Relaxed crystal structures

Sc5As2S (Pnma), relaxed in r2SCAN:
{"group": "Pnma", "cell": {"a": 10.718, "b": 7.924, "c": 7.133}, "sites": [["Sc", "4c", 0.0006, 0.25, 0.0302], ["Sc", "4c", 0.212, 0.25, 0.3503], ["Sc", "4c", 0.2962, 0.25, 0.8621], ["Sc", "8d", 0.0688, 0.0472, 0.6899], ["As", "8d", 0.1725, 0.5077, 0.0719], ["S", "4c", 0.4878, 0.25, 0.0693]]}

Th2SnS5 (Pnma), relaxed in r2SCAN:
{"group": "Pnma", "cell": {"a": 12.184, "b": 8.123, "c": 7.547}, "sites": [["Th", "8d", 0.1781, 1.0004, 0.014], ["Sn", "4c", 0.0059, 0.25, 0.5335], ["S", "8d", 0.3875, 0.0242, 0.1613], ["S", "4c", 0.1891, 0.25, 0.3198], ["S", "4c", 0.5016, 0.25, 0.5184], ["S", "4c", 0.2905, 0.25, 0.8021]]}

LiCa2YS4 (Cmmm), relaxed in r2SCAN:
{"group": "Cmmm", "cell": {"a": 7.917, "b": 11.236, "c": 3.974}, "sites": [["Li", "2a", 0, 0, 0], ["Ca", "4f", 0.25, 0.25, 0.5], ["Y", "2b", 0.5, 0, 0], ["S", "4h", 0.2572, 0, 0.5], ["S", "4i", 0, 0.2548, 0]]}

LiCa2YSeS3 (Pnma), relaxed in r2SCAN:
{"group": "Pnma", "cell": {"a": 8.093, "b": 8.119, "c": 11.202}, "sites": [["Ca", "8d", 0.2433, -0.0007, 0.0006], ["Y", "4c", 0.0058, 0.25, 0.2493], ["Li", "4c", 0.0572, 0.25, 0.7523], ["S", "8d", 0.257, 0.0171, 0.2505], ["S", "4c", 0.0028, 0.25, 0.0022], ["Se", "4c", 0.0011, 0.25, 0.506]]}

LiCa2LaSeS3 (Pnma), relaxed in r2SCAN:
{"group": "Pnma", "cell": {"a": 8.35, "b": 8.148, "c": 11.409}, "sites": [["Ca", "8d", 0.2435, -0.0007, 0.0006], ["La", "4c", 0.0052, 0.25, 0.2497], ["Li", "4c", 0.049, 0.25, 0.7542], ["S", "8d", 0.2557, 0.0058, 0.2506], ["S", "4c", 0.0026, 0.25, -0.0042], ["Se", "4c", 0.0011, 0.25, 0.5116]]}

Ca2YCuS4 (Pnma), relaxed in r2SCAN:
{"group": "Pnma", "cell": {"a": 8.056, "b": 7.88, "c": 11.334}, "sites": [["Ca", "8d", 0.2551, -0.0096, 0.0096], ["Y", "4c", 0.0139, 0.25, 0.2482], ["Cu", "4c", 0.1526, 0.25, 0.8163], ["S", "8d", 0.2653, 0.0107, 0.2574], ["S", "4c", 0.0124, 0.25, -0.0004], ["S", "4c", -0.0038, 0.25, 0.4852]]}

LiEu2YS4 (Pnma), relaxed in r2SCAN:
{"group": "Pnma", "cell": {"a": 8.114, "b": 8.126, "c": 11.488}, "sites": [["Eu", "8d", 0.2511, -0.0008, 0.001], ["Y", "4c", 0.0056, 0.25, 0.2495], ["Li", "4c", 0.0524, 0.25, 0.7621], ["S", "8d", 0.2573, 0.0135, 0.2509], ["S", "4c", 0.0024, 0.25, 0.0052], ["S", "4c", 0.0008, 0.25, 0.4906]]}

LiYb2YSeS3 (Pnma), relaxed in r2SCAN:
{"group": "Pnma", "cell": {"a": 7.97, "b": 7.971, "c": 11.068}, "sites": [["Yb", "8d", 0.2425, -0.0003, 0.0003], ["Y", "4c", 0.0019, 0.25, 0.2492], ["Li", "4c", 0.0236, 0.25, 0.7551], ["S", "8d", 0.2521, 0.0092, 0.2503], ["S", "4c", 0.0008, 0.25, -0.0008], ["Se", "4c", 0.0001, 0.25, 0.5078]]}

LiCa2CeSeS3 (Pnma), relaxed in r2SCAN:
{"group": "Pnma", "cell": {"a": 8.287, "b": 8.136, "c": 11.368}, "sites": [["Ca", "8d", 0.2434, -0.0007, 0.0006], ["Ce", "4c", 0.0051, 0.25, 0.2495], ["Li", "4c", 0.0475, 0.25, 0.7541], ["S", "8d", 0.2557, 0.0079, 0.2506], ["S", "4c", 0.0025, 0.25, -0.0029], ["Se", "4c", 0.001, 0.25, 0.51]]}

LiCa2CeSeS3 (Amm2), relaxed in r2SCAN:
{"group": "Amm2", "cell": {"a": 4.087, "b": 11.621, "c": 7.993}, "sites": [["Li", "2a", 0, 0, 0.98], ["Ce", "2a", 0, 0, 0.4866], ["Se", "2b", 0.5, 0, 0.2184], ["S", "2b", 0.5, 0, 0.7349], ["Ca", "4e", 0.5, 0.2538, 0.2358], ["S", "4d", 0, 0.2545, 0.9846]]}

LiCa2CeSeS3 (Cmcm), relaxed in r2SCAN:
{"group": "Cmcm", "cell": {"a": 4.024, "b": 13.238, "c": 13.664}, "sites": [["Ce", "4c", 0, 0.3859, 0.25], ["Li", "4c", 0, 0.6497, 0.25], ["Ca", "8f", 0, 0.1366, 0.059], ["S", "4c", 0, 0.0449, 0.25], ["Se", "4b", 0, 0.5, 0], ["S", "8f", 0, 0.2236, 0.6273]]}

LiCa2CeSeS3 (Pnma), relaxed in r2SCAN:
{"group": "Pnma", "cell": {"a": 13.787, "b": 4.026, "c": 13.206}, "sites": [["Ce", "4c", 0.2348, 0.25, 0.6357], ["Li", "4c", 0.2492, 0.25, 0.8995], ["Ca", "4c", 0.0545, 0.25, 0.3824], ["Ca", "4c", 0.4365, 0.25, 0.3909], ["S", "4c", 0.2434, 0.25, 0.2946], ["Se", "4c", 0.03, 0.25, 0.7419], ["S", "4c", 0.6287, 0.25, 0.4685], ["S", "4c", 0.876, 0.25, 0.4811]]}
